Relaxed structures from a DFT study of Cl substituting for Ni at the Σ7 (321)[-111] symmetric tilt grain boundary in CsCl-type NiAl

They can include metastable forms and reference structures, such as a clean host or a free molecule. Learned potentials proposed many of the starting structures, and made any amorphous part.

A periodic cell (Al102ClNi101), relaxed in r2SCAN with the first 30 atoms held:
204
Lattice="8.267 -6.1864 0 6.6136 6.1864 0 0 0 26.4882" pbc="T T T"
Ni 4.889 -1.065 0.619
Ni 9.85 -1.065 0.619
Al 2.415 -1.02 0.623
Al 7.375 -1.02 0.623
Al 12.336 -1.02 0.623
Ni 6.543 5.121 0.619
Al 7.396 -4.945 1.087
Al 4.09 1.241 1.087
Al 9.05 1.241 1.087
Ni 1.607 1.285 1.193
Ni 6.567 1.285 1.193
Ni 11.527 1.285 1.193
Al 2.444 1.019 24.663
Al 7.404 1.019 24.663
Al 12.364 1.019 24.663
Ni 3.351 -1.249 24.97
Al 5.839 -1.201 24.968
Ni 8.311 -1.249 24.97
Al 10.8 -1.201 24.968
Ni 13.272 -1.249 24.97
Al 7.493 4.985 24.968
Ni 8.145 -5.233 25.117
Ni 4.839 0.953 25.117
Ni 9.799 0.953 25.117
Ni 6.596 -3.211 26.038
Al 9.125 -3.242 26.006
Al 5.818 2.944 26.006
Al 10.779 2.944 26.006
Ni 3.29 2.975 26.038
Ni 8.25 2.975 26.038
Al 4.001 -2.752 2.125
Ni 6.437 -2.788 2.058
Al 8.959 -2.75 2.126
Ni 11.391 -2.788 2.055
Al 5.654 3.434 2.124
Ni 8.087 3.399 2.061
Al 0.778 -0.513 2.783
Ni 3.273 -0.481 2.768
Al 5.738 -0.515 2.789
Ni 8.233 -0.48 2.764
Al 10.698 -0.51 2.787
Ni 13.194 -0.479 2.762
Ni 8.161 -4.527 3.511
Al 2.386 1.661 3.537
Ni 4.85 1.658 3.507
Al 7.344 1.655 3.536
Ni 9.816 1.659 3.515
Al 12.305 1.659 3.541
Ni 4.898 -2.315 4.335
Al 7.358 -2.306 4.301
Ni 9.85 -2.307 4.338
Al 12.315 -2.306 4.283
Ni 6.552 3.868 4.334
Al 9.014 3.882 4.294
Ni 1.601 -0.098 5.042
Al 4.077 -0.104 5.072
Ni 6.553 -0.106 5.062
Al 9.032 -0.103 5.064
Ni 11.518 -0.104 5.059
Al 13.993 -0.103 5.054
Ni 6.557 -4.093 5.835
Al 9.036 -4.088 5.821
Ni 3.254 2.105 5.825
Al 5.726 2.085 5.822
Ni 8.211 2.101 5.819
Al 10.691 2.097 5.838
Ni 4.911 4.29 6.535
Ni 3.248 -1.888 6.57
Al 5.745 -1.891 6.598
Ni 8.239 -1.895 6.583
Al 10.71 -1.873 6.606
Al 7.401 4.31 6.601
Ni 8.191 -5.841 7.311
Al 2.413 0.325 7.311
Al 7.382 0.32 7.328
Ni 9.841 0.327 7.339
Al 12.332 0.313 7.335
Ni 4.899 0.317 7.375
Al 7.397 -3.652 8.127
Ni 9.889 -3.627 8.132
Al 4.098 2.53 8.108
Ni 6.571 2.522 8.12
Al 9.043 2.53 8.099
Ni 4.942 -3.658 8.176
Al 4.131 -1.463 8.848
Al 5.741 4.733 8.774
Ni 6.642 -1.462 8.858
Ni 11.561 -1.498 8.926
Al 9.084 -1.441 8.897
Ni 8.279 4.761 8.925
Ni 3.234 0.736 9.548
Al 9.049 -5.38 9.562
Al 5.723 0.69 9.633
Ni 8.165 0.722 9.61
Al 10.686 0.691 9.572
Ni 13.144 0.723 9.604
Ni 9.911 2.886 10.347
Ni 8.234 -3.117 10.423
Ni 4.97 3.03 10.387
Al 7.468 3.003 10.412
Al 10.716 -3.258 10.471
Al 5.726 -3.031 10.498
Ni 6.501 5.141 10.904
Al 2.745 -1.142 11.158
Ni 9.954 -1.062 11.217
Al 7.397 -0.998 11.343
Al 12.375 -1.032 11.378
Al 7.298 -4.903 11.714
Al 4.123 1.235 11.717
Ni 11.483 1.201 11.729
Al 9.062 1.127 11.778
Ni 6.585 1.287 11.761
Ni 5.089 -0.892 12.094
Cl 1.025 0.101 12.438
Al 9.125 -2.792 12.744
Al 5.823 3.394 12.726
Al 4.119 -2.947 12.767
Ni 6.706 -2.906 12.835
Ni 11.624 -2.921 12.825
Ni 8.316 3.167 12.851
Al 7.487 1.046 13.905
Ni 5.012 1.124 13.886
Ni 9.982 1.131 13.94
Al 12.432 1.052 13.897
Ni 8.235 -4.909 13.995
Al 2.595 1.228 13.96
Al 5.818 -1.21 14.42
Al 10.767 -1.177 14.364
Ni 13.228 -1.275 14.547
Ni 3.317 -1.232 14.451
Ni 8.3 -1.219 14.549
Al 7.449 4.91 14.574
Ni 6.745 -3.358 15.395
Al 9.218 -3.332 15.421
Al 5.901 2.781 15.399
Ni 8.429 2.796 15.379
Al 10.861 2.808 15.42
Ni 3.487 2.878 15.4
Ni 1.674 0.551 16.037
Al 4.177 0.548 16.078
Ni 6.638 0.527 16.063
Al 9.135 0.543 16.096
Ni 11.593 0.531 16.069
Al 14.083 0.531 16.107
Al 2.567 -1.617 16.835
Ni 5.057 -1.626 16.819
Ni 10.026 -1.619 16.837
Al 7.523 -1.624 16.861
Al 12.486 -1.613 16.887
Ni 6.693 4.527 16.881
Al 5.859 -3.856 17.615
Ni 8.327 -3.848 17.646
Al 2.558 2.332 17.61
Ni 5.032 2.336 17.645
Al 7.519 2.32 17.612
Ni 9.984 2.335 17.643
Ni 3.382 0.122 18.348
Al 0.902 0.123 18.369
Al 5.856 0.12 18.374
Ni 8.338 0.118 18.363
Al 10.818 0.124 18.383
Ni 13.299 0.131 18.377
Al 4.208 -2.078 19.138
Ni 6.687 -2.09 19.144
Al 9.168 -2.08 19.148
Ni 8.338 4.093 19.134
Ni 11.638 -2.094 19.153
Al 5.857 4.104 19.166
Al 7.497 -4.3 19.918
Ni 9.965 -4.285 19.888
Al 4.189 1.879 19.912
Ni 6.661 1.895 19.894
Al 9.15 1.883 19.914
Ni 11.62 1.902 19.889
Al 2.582 -0.326 20.614
Al 7.541 -0.327 20.622
Al 12.499 -0.325 20.627
Ni 5.076 -0.317 20.67
Ni 10.032 -0.314 20.674
Ni 6.731 5.877 20.673
Al 5.86 -2.537 21.419
Al 10.819 -2.537 21.424
Al 7.515 3.652 21.418
Ni 8.342 -2.574 21.466
Ni 5.033 3.608 21.466
Ni 9.996 3.613 21.457
Al 9.125 -4.773 22.237
Ni 6.604 -4.74 22.183
Ni 3.297 1.444 22.178
Al 5.817 1.41 22.237
Ni 8.257 1.445 22.179
Al 10.778 1.414 22.236
Ni 1.833 -0.761 22.857
Ni 6.793 -0.763 22.859
Ni 11.754 -0.761 22.861
Al 4.254 -0.709 22.893
Al 9.216 -0.707 22.896
Al 5.909 5.478 22.893
Al 7.474 -3.12 23.744
Ni 4.991 -3.022 23.671
Ni 9.95 -3.024 23.673
Al 4.167 3.066 23.743
Al 9.128 3.068 23.741
Ni 6.643 3.164 23.668

A periodic cell (Al102ClNi101), relaxed in r2SCAN with the first 30 atoms held:
204
Lattice="8.267 -6.1864 0 6.6136 6.1864 0 0 0 26.4882" pbc="T T T"
Ni 4.889 -1.065 0.619
Ni 9.85 -1.065 0.619
Al 2.415 -1.02 0.623
Al 7.375 -1.02 0.623
Al 12.336 -1.02 0.623
Ni 6.543 5.121 0.619
Al 7.396 -4.945 1.087
Al 4.09 1.241 1.087
Al 9.05 1.241 1.087
Ni 1.607 1.285 1.193
Ni 6.567 1.285 1.193
Ni 11.527 1.285 1.193
Al 2.444 1.019 24.663
Al 7.404 1.019 24.663
Al 12.364 1.019 24.663
Ni 3.351 -1.249 24.97
Al 5.839 -1.201 24.968
Ni 8.311 -1.249 24.97
Al 10.8 -1.201 24.968
Ni 13.272 -1.249 24.97
Al 7.493 4.985 24.968
Ni 8.145 -5.233 25.117
Ni 4.839 0.953 25.117
Ni 9.799 0.953 25.117
Ni 6.596 -3.211 26.038
Al 9.125 -3.242 26.006
Al 5.818 2.944 26.006
Al 10.779 2.944 26.006
Ni 3.29 2.975 26.038
Ni 8.25 2.975 26.038
Ni 6.429 -2.782 2.059
Ni 11.391 -2.785 2.061
Al 3.995 -2.746 2.127
Al 8.955 -2.746 2.126
Al 5.651 3.44 2.129
Ni 8.086 3.403 2.059
Al 0.771 -0.507 2.79
Ni 3.267 -0.473 2.767
Al 5.732 -0.503 2.788
Ni 8.227 -0.471 2.765
Al 10.692 -0.506 2.784
Ni 13.189 -0.473 2.766
Ni 8.146 -4.517 3.51
Al 2.373 1.666 3.537
Ni 4.844 1.668 3.514
Al 7.335 1.672 3.542
Ni 9.807 1.668 3.512
Al 12.296 1.67 3.537
Ni 4.881 -2.297 4.338
Al 7.349 -2.288 4.297
Ni 9.842 -2.299 4.34
Al 12.308 -2.292 4.295
Ni 6.533 3.888 4.348
Al 9.001 3.893 4.301
Ni 11.505 -0.082 5.043
Ni 1.589 -0.09 5.058
Al 4.063 -0.088 5.073
Ni 6.544 -0.08 5.056
Al 9.019 -0.088 5.062
Al 13.984 -0.087 5.072
Ni 6.539 -4.065 5.823
Al 9.013 -4.08 5.82
Ni 3.229 2.113 5.818
Al 5.712 2.108 5.845
Ni 8.191 2.114 5.833
Al 10.667 2.109 5.83
Ni 3.259 -1.877 6.585
Al 5.735 -1.851 6.59
Ni 8.225 -1.87 6.585
Al 10.691 -1.858 6.599
Ni 4.892 4.314 6.569
Al 7.386 4.32 6.606
Al 2.392 0.343 7.324
Ni 9.813 0.335 7.34
Al 7.354 0.352 7.332
Al 12.314 0.358 7.312
Ni 8.18 -5.832 7.37
Ni 4.865 0.333 7.374
Ni 4.904 -3.57 8.135
Al 7.375 -3.629 8.105
Ni 9.835 -3.623 8.12
Al 4.065 2.538 8.088
Al 9.024 2.557 8.118
Ni 6.565 2.559 8.202
Ni 6.631 -1.442 8.84
Al 5.772 4.765 8.83
Al 4.103 -1.407 8.932
Al 9.076 -1.405 8.922
Ni 11.603 -1.432 8.859
Ni 8.287 4.751 8.876
Al 10.648 0.797 9.528
Al 8.981 -5.489 9.642
Al 5.679 0.701 9.627
Ni 3.155 0.759 9.576
Ni 8.123 0.77 9.611
Ni 13.075 0.82 9.574
Ni 4.896 2.976 10.339
Ni 8.206 -3.172 10.387
Al 10.711 -3.152 10.357
Ni 9.873 3.027 10.396
Al 5.723 -3.046 10.458
Al 7.372 3.195 10.511
Al 12.749 -1.027 11.159
Al 7.355 -1.012 11.259
Al 2.511 -0.995 11.394
Al 7.391 -4.957 11.749
Al 4.085 1.215 11.729
Ni 1.61 1.317 11.737
Ni 6.582 1.26 11.739
Al 9.014 1.258 11.728
Ni 11.525 1.279 11.706
Ni 5.045 -0.926 11.979
Cl 10.613 -0.912 12.147
Ni 6.8 5.316 12.116
Al 8.994 -2.951 12.806
Ni 11.564 -3.012 12.827
Al 4.102 -2.932 12.775
Ni 6.648 -2.884 12.775
Ni 8.273 3.248 12.847
Al 5.738 3.267 12.765
Ni 8.326 -5.117 13.919
Al 2.537 1.022 13.877
Al 7.517 1.003 13.892
Ni 5.045 1.065 13.884
Al 12.479 1.108 13.909
Ni 9.971 1.194 13.948
Al 5.828 -1.233 14.385
Al 7.482 4.947 14.446
Ni 3.347 -1.271 14.457
Ni 13.267 -1.259 14.51
Ni 8.305 -1.291 14.586
Al 10.782 -1.245 14.615
Ni 6.792 -3.382 15.371
Al 9.234 -3.427 15.421
Ni 3.493 2.784 15.351
Al 5.923 2.751 15.405
Ni 8.424 2.797 15.387
Al 10.879 2.807 15.435
Ni 1.715 0.505 16.052
Al 4.197 0.517 16.064
Ni 6.663 0.485 16.06
Al 9.15 0.521 16.101
Ni 11.63 0.541 16.056
Al 14.118 0.525 16.091
Al 2.585 -1.646 16.837
Ni 5.079 -1.64 16.825
Ni 6.725 4.524 16.814
Al 7.536 -1.658 16.88
Ni 10.015 -1.675 16.899
Al 12.505 -1.651 16.852
Al 5.88 -3.87 17.615
Al 2.579 2.298 17.605
Ni 5.04 2.308 17.634
Al 7.527 2.303 17.608
Ni 9.994 2.318 17.645
Ni 8.348 -3.873 17.654
Ni 3.391 0.098 18.345
Al 0.912 0.096 18.364
Al 5.869 0.103 18.374
Ni 8.347 0.102 18.369
Al 10.835 0.107 18.374
Ni 13.317 0.107 18.355
Al 4.217 -2.096 19.141
Ni 11.651 -2.111 19.139
Al 5.871 4.087 19.137
Ni 8.348 4.076 19.131
Ni 6.69 -2.108 19.156
Al 9.172 -2.102 19.171
Al 7.503 -4.323 19.918
Ni 9.974 -4.311 19.889
Al 4.197 1.864 19.907
Ni 6.669 1.882 19.887
Al 9.157 1.868 19.914
Ni 11.626 1.886 19.889
Al 2.59 -0.343 20.613
Al 7.548 -0.338 20.626
Al 12.51 -0.341 20.616
Ni 5.083 -0.331 20.669
Ni 10.044 -0.324 20.674
Ni 6.74 5.856 20.666
Al 10.827 -2.55 21.418
Al 5.864 -2.55 21.424
Al 7.519 3.637 21.413
Ni 8.346 -2.59 21.47
Ni 5.039 3.598 21.451
Ni 10.001 3.6 21.462
Ni 6.608 -4.753 22.182
Al 9.129 -4.787 22.238
Ni 3.302 1.433 22.177
Al 5.822 1.403 22.234
Ni 8.263 1.437 22.181
Al 10.783 1.403 22.238
Ni 1.837 -0.774 22.854
Ni 6.797 -0.77 22.86
Ni 11.757 -0.772 22.856
Al 4.258 -0.718 22.891
Al 9.22 -0.718 22.893
Al 5.911 5.465 22.888
Al 7.477 -3.125 23.744
Ni 4.991 -3.027 23.674
Ni 9.952 -3.027 23.67
Al 4.171 3.063 23.738
Al 9.13 3.063 23.741
Ni 6.646 3.161 23.669

A periodic cell (Al102ClNi101), relaxed in r2SCAN with the first 30 atoms held:
204
Lattice="8.267 -6.1864 0 6.6136 6.1864 0 0 0 26.4882" pbc="T T T"
Ni 4.889 -1.065 0.619
Ni 9.85 -1.065 0.619
Al 2.415 -1.02 0.623
Al 7.375 -1.02 0.623
Al 12.336 -1.02 0.623
Ni 6.543 5.121 0.619
Al 7.396 -4.945 1.087
Al 4.09 1.241 1.087
Al 9.05 1.241 1.087
Ni 1.607 1.285 1.193
Ni 6.567 1.285 1.193
Ni 11.527 1.285 1.193
Al 2.444 1.019 24.663
Al 7.404 1.019 24.663
Al 12.364 1.019 24.663
Ni 3.351 -1.249 24.97
Al 5.839 -1.201 24.968
Ni 8.311 -1.249 24.97
Al 10.8 -1.201 24.968
Ni 13.272 -1.249 24.97
Al 7.493 4.985 24.968
Ni 8.145 -5.233 25.117
Ni 4.839 0.953 25.117
Ni 9.799 0.953 25.117
Ni 6.596 -3.211 26.038
Al 9.125 -3.242 26.006
Al 5.818 2.944 26.006
Al 10.779 2.944 26.006
Ni 3.29 2.975 26.038
Ni 8.25 2.975 26.038
Ni 6.425 -2.787 2.05
Al 3.993 -2.752 2.122
Al 8.958 -2.751 2.118
Ni 11.393 -2.786 2.065
Al 5.654 3.431 2.133
Ni 8.088 3.396 2.061
Al 0.773 -0.521 2.79
Ni 3.266 -0.488 2.774
Al 5.733 -0.51 2.787
Ni 8.231 -0.474 2.759
Al 10.695 -0.512 2.782
Ni 13.188 -0.486 2.767
Ni 8.146 -4.531 3.492
Al 2.379 1.652 3.533
Ni 4.845 1.655 3.525
Al 7.339 1.66 3.549
Ni 9.809 1.66 3.505
Al 12.297 1.657 3.526
Ni 4.892 -2.319 4.327
Al 7.349 -2.305 4.274
Ni 9.846 -2.309 4.324
Al 12.317 -2.311 4.306
Al 9.008 3.871 4.309
Ni 6.547 3.866 4.354
Ni 11.513 -0.097 5.04
Ni 1.599 -0.122 5.059
Al 4.073 -0.115 5.081
Ni 6.555 -0.109 5.056
Al 9.025 -0.092 5.053
Al 13.986 -0.112 5.063
Ni 6.539 -4.087 5.804
Al 9.012 -4.108 5.778
Ni 3.235 2.078 5.821
Al 5.711 2.081 5.843
Al 10.673 2.097 5.825
Ni 8.191 2.106 5.862
Ni 8.219 -1.895 6.527
Ni 3.264 -1.906 6.598
Al 5.734 -1.881 6.591
Al 10.701 -1.878 6.575
Ni 4.905 4.301 6.598
Al 7.393 4.305 6.632
Ni 8.176 -5.848 7.332
Al 2.403 0.289 7.34
Al 7.361 0.319 7.336
Ni 9.831 0.335 7.318
Al 12.316 0.329 7.317
Ni 4.873 0.288 7.393
Ni 9.847 -3.683 8.023
Ni 4.901 -3.605 8.146
Al 7.387 -3.631 8.076
Al 4.085 2.493 8.098
Al 9.032 2.522 8.142
Ni 6.559 2.533 8.161
Al 9.05 -1.466 8.801
Ni 6.606 -1.466 8.855
Ni 11.562 -1.502 8.861
Al 5.788 4.764 8.882
Al 4.105 -1.448 8.957
Ni 8.275 4.713 8.974
Al 10.661 0.743 9.547
Ni 13.11 0.866 9.539
Al 8.981 -5.466 9.572
Ni 3.163 0.685 9.616
Al 5.689 0.679 9.649
Ni 8.136 0.673 9.629
Al 10.699 -3.284 10.261
Ni 5.007 3.001 10.344
Ni 8.247 -3.175 10.39
Al 7.455 2.973 10.439
Ni 9.901 2.981 10.426
Al 5.752 -3.079 10.474
Ni 9.895 -1.078 10.97
Al 12.471 -0.958 11.035
Al 2.521 -1.058 11.444
Al 7.416 -1.04 11.36
Ni 6.661 5.106 11.402
Al 7.375 -5.041 11.747
Ni 1.547 1.161 11.72
Ni 11.529 1.218 11.707
Al 9.094 1.09 11.787
Ni 6.557 1.225 11.771
Al 4.058 1.265 11.758
Ni 5.043 -0.949 11.871
Al 8.97 -2.932 12.71
Al 4.104 -2.965 12.767
Ni 6.608 -2.953 12.809
Cl 11.214 -1.993 12.782
Ni 8.283 3.189 12.775
Al 5.775 3.286 12.755
Ni 8.349 -5.023 13.898
Al 7.516 1.047 13.908
Al 2.552 1.063 13.873
Ni 5.024 1.097 13.886
Al 12.457 1.083 13.909
Ni 9.987 1.15 13.972
Al 5.821 -1.203 14.339
Al 7.476 5.001 14.271
Ni 3.338 -1.262 14.415
Ni 8.295 -1.258 14.545
Ni 13.347 -1.162 14.651
Al 10.746 -1.067 14.757
Ni 8.419 2.852 15.335
Al 9.227 -3.369 15.41
Ni 6.77 -3.341 15.376
Al 5.888 2.805 15.388
Al 10.878 2.83 15.421
Ni 3.446 2.776 15.46
Ni 1.714 0.536 16.032
Al 7.533 -5.592 16.099
Al 4.194 0.535 16.058
Ni 6.641 0.518 16.051
Al 9.126 0.581 16.125
Ni 11.667 0.62 16.135
Al 2.588 -1.616 16.811
Ni 5.073 -1.613 16.817
Ni 6.759 4.565 16.805
Ni 10.012 -1.662 16.935
Al 7.532 -1.62 16.87
Al 12.515 -1.626 16.881
Al 5.885 -3.816 17.635
Al 2.569 2.311 17.64
Al 7.522 2.339 17.585
Ni 9.996 2.354 17.643
Ni 8.349 -3.828 17.658
Ni 5.048 2.321 17.658
Ni 3.394 0.112 18.336
Al 0.914 0.128 18.361
Al 5.869 0.121 18.375
Ni 8.341 0.128 18.369
Al 10.828 0.135 18.398
Ni 13.316 0.148 18.357
Al 4.22 -2.071 19.141
Al 5.878 4.117 19.129
Ni 8.352 4.105 19.107
Ni 6.696 -2.077 19.168
Al 9.171 -2.075 19.19
Ni 11.656 -2.091 19.152
Al 7.506 -4.294 19.925
Ni 9.972 -4.295 19.904
Al 4.197 1.877 19.915
Ni 6.665 1.907 19.875
Al 9.156 1.894 19.909
Ni 11.628 1.914 19.905
Al 2.588 -0.328 20.611
Al 7.548 -0.313 20.631
Al 12.511 -0.318 20.621
Ni 5.083 -0.318 20.675
Ni 10.046 -0.3 20.687
Ni 6.734 5.88 20.659
Al 5.866 -2.53 21.433
Al 10.826 -2.533 21.426
Ni 5.039 3.619 21.446
Al 7.52 3.659 21.403
Ni 8.346 -2.569 21.484
Ni 10.002 3.618 21.461
Al 9.128 -4.776 22.241
Ni 6.608 -4.739 22.187
Ni 3.3 1.444 22.177
Al 5.822 1.419 22.228
Al 10.782 1.42 22.242
Ni 8.259 1.458 22.169
Ni 1.837 -0.765 22.856
Ni 6.798 -0.752 22.866
Ni 11.759 -0.758 22.861
Al 4.258 -0.703 22.896
Al 9.219 -0.695 22.902
Al 5.913 5.476 22.889
Al 7.476 -3.12 23.749
Ni 4.991 -3.023 23.678
Ni 9.951 -3.021 23.673
Al 4.171 3.069 23.737
Al 9.129 3.069 23.741
Ni 6.648 3.169 23.663

A periodic cell (Al102ClNi101), relaxed in r2SCAN with the first 30 atoms held:
204
Lattice="8.267 -6.1864 0 6.6136 6.1864 0 0 0 26.4882" pbc="T T T"
Ni 4.889 -1.065 0.619
Ni 9.85 -1.065 0.619
Al 2.415 -1.02 0.623
Al 7.375 -1.02 0.623
Al 12.336 -1.02 0.623
Ni 6.543 5.121 0.619
Al 7.396 -4.945 1.087
Al 4.09 1.241 1.087
Al 9.05 1.241 1.087
Ni 1.607 1.285 1.193
Ni 6.567 1.285 1.193
Ni 11.527 1.285 1.193
Al 2.444 1.019 24.663
Al 7.404 1.019 24.663
Al 12.364 1.019 24.663
Ni 3.351 -1.249 24.97
Al 5.839 -1.201 24.968
Ni 8.311 -1.249 24.97
Al 10.8 -1.201 24.968
Ni 13.272 -1.249 24.97
Al 7.493 4.985 24.968
Ni 8.145 -5.233 25.117
Ni 4.839 0.953 25.117
Ni 9.799 0.953 25.117
Ni 6.596 -3.211 26.038
Al 9.125 -3.242 26.006
Al 5.818 2.944 26.006
Al 10.779 2.944 26.006
Ni 3.29 2.975 26.038
Ni 8.25 2.975 26.038
Ni 6.428 -2.787 2.055
Ni 11.386 -2.785 2.056
Al 3.993 -2.749 2.132
Al 8.951 -2.749 2.121
Al 5.65 3.437 2.13
Ni 8.085 3.4 2.069
Al 0.77 -0.513 2.789
Ni 3.265 -0.482 2.773
Al 5.729 -0.511 2.791
Ni 8.225 -0.476 2.77
Al 10.69 -0.505 2.785
Ni 13.186 -0.471 2.76
Ni 8.148 -4.522 3.505
Al 2.373 1.662 3.536
Ni 4.838 1.662 3.513
Ni 9.803 1.666 3.523
Al 12.292 1.667 3.541
Al 7.334 1.661 3.55
Al 7.343 -2.3 4.296
Ni 9.835 -2.302 4.325
Al 12.303 -2.297 4.29
Al 9.002 3.885 4.316
Ni 4.884 -2.31 4.35
Ni 6.533 3.876 4.351
Ni 11.498 -0.084 5.048
Ni 1.58 -0.094 5.053
Al 4.058 -0.102 5.079
Ni 6.542 -0.107 5.061
Al 9.018 -0.092 5.078
Al 13.974 -0.094 5.057
Ni 6.534 -4.073 5.829
Al 9.011 -4.082 5.818
Ni 3.225 2.106 5.823
Al 5.701 2.085 5.829
Ni 8.19 2.105 5.855
Al 10.666 2.106 5.856
Ni 3.244 -1.875 6.614
Al 5.722 -1.876 6.627
Ni 8.208 -1.892 6.574
Al 10.679 -1.864 6.571
Ni 4.902 4.298 6.561
Al 7.385 4.32 6.613
Ni 8.156 -5.838 7.322
Al 2.382 0.336 7.323
Al 7.346 0.319 7.33
Al 12.305 0.346 7.321
Ni 4.852 0.311 7.38
Ni 9.816 0.329 7.383
Al 7.361 -3.643 8.119
Ni 9.849 -3.597 8.13
Al 4.063 2.531 8.101
Ni 6.542 2.537 8.124
Al 9.032 2.537 8.136
Ni 4.9 -3.609 8.2
Ni 11.552 -1.465 8.798
Al 5.747 4.748 8.837
Ni 6.622 -1.449 8.907
Al 9.059 -1.417 8.914
Ni 8.278 4.736 8.912
Al 4.099 -1.412 8.972
Al 8.987 -5.422 9.536
Al 5.675 0.71 9.609
Ni 8.11 0.736 9.587
Al 10.64 0.704 9.625
Ni 13.082 0.724 9.594
Ni 3.142 0.784 9.569
Ni 8.233 -3.156 10.377
Al 10.686 -3.091 10.445
Ni 4.935 3.018 10.373
Al 7.436 3.001 10.403
Ni 9.906 2.999 10.416
Al 5.755 -3.069 10.489
Ni 6.619 5.179 11.034
Al 12.307 -1.046 11.161
Al 2.472 -1.051 11.422
Al 7.53 -1.047 11.421
Al 7.409 -4.976 11.701
Ni 1.564 1.197 11.695
Al 4.07 1.158 11.701
Ni 6.594 1.174 11.71
Al 9.069 1.184 11.745
Ni 11.564 1.234 11.742
Ni 5.106 -0.97 11.906
Ni 10.105 -0.935 12.099
Al 5.777 3.167 12.628
Ni 11.584 -3.023 12.745
Al 4.084 -2.953 12.758
Ni 6.656 -2.978 12.8
Al 9.092 -2.952 12.753
Ni 8.225 3.228 12.8
Cl 13.791 -0.811 13.648
Ni 8.357 -4.961 13.93
Al 7.51 1.021 13.873
Ni 10.016 1.032 13.917
Al 2.534 1.054 13.859
Ni 5.024 1.14 13.863
Al 12.389 1.22 13.936
Al 5.855 -1.222 14.341
Ni 8.321 -1.276 14.445
Al 10.813 -1.282 14.431
Ni 3.411 -1.24 14.382
Al 7.659 4.923 14.547
Ni 8.41 2.768 15.347
Ni 6.785 -3.382 15.392
Al 9.234 -3.38 15.442
Al 5.917 2.749 15.427
Ni 3.466 2.762 15.374
Al 10.836 2.807 15.424
Ni 6.67 0.49 16.033
Ni 1.709 0.531 16.051
Al 4.208 0.513 16.051
Al 9.153 0.515 16.079
Ni 11.611 0.564 16.103
Al 7.528 -5.592 16.178
Al 2.618 -1.645 16.832
Ni 5.111 -1.641 16.791
Al 7.572 -1.634 16.834
Ni 10.087 -1.633 16.817
Al 12.54 -1.634 16.8
Ni 6.772 4.532 16.855
Al 5.878 -3.849 17.628
Al 2.579 2.317 17.614
Ni 5.036 2.322 17.64
Al 7.534 2.298 17.605
Ni 10 2.309 17.636
Ni 8.354 -3.827 17.682
Ni 3.401 0.11 18.331
Al 0.922 0.118 18.381
Al 5.877 0.107 18.355
Ni 8.356 0.106 18.358
Al 10.832 0.111 18.386
Ni 13.293 0.098 18.363
Al 4.233 -2.087 19.127
Ni 6.718 -2.092 19.144
Al 9.2 -2.076 19.148
Ni 11.674 -2.098 19.127
Al 5.883 4.094 19.143
Ni 8.36 4.078 19.11
Al 7.506 -4.316 19.919
Ni 9.977 -4.289 19.893
Al 4.2 1.87 19.907
Ni 6.665 1.884 19.886
Al 9.161 1.873 19.91
Ni 11.633 1.89 19.899
Al 2.595 -0.335 20.606
Al 7.555 -0.33 20.62
Al 12.515 -0.337 20.624
Ni 5.091 -0.326 20.659
Ni 10.049 -0.318 20.678
Ni 6.74 5.867 20.674
Al 5.871 -2.541 21.416
Al 10.836 -2.541 21.415
Al 7.526 3.645 21.407
Ni 10.002 3.609 21.445
Ni 8.354 -2.578 21.464
Ni 5.049 3.603 21.458
Al 9.134 -4.78 22.236
Ni 6.612 -4.746 22.181
Ni 3.305 1.439 22.172
Al 5.823 1.404 22.233
Ni 8.263 1.442 22.178
Al 10.785 1.411 22.238
Ni 1.841 -0.768 22.855
Ni 6.8 -0.768 22.858
Ni 11.759 -0.769 22.858
Al 4.26 -0.716 22.886
Al 9.222 -0.71 22.896
Al 5.915 5.472 22.892
Al 7.48 -3.122 23.742
Ni 4.997 -3.024 23.669
Ni 9.955 -3.023 23.668
Al 4.173 3.063 23.739
Al 9.134 3.068 23.737
Ni 6.65 3.162 23.666
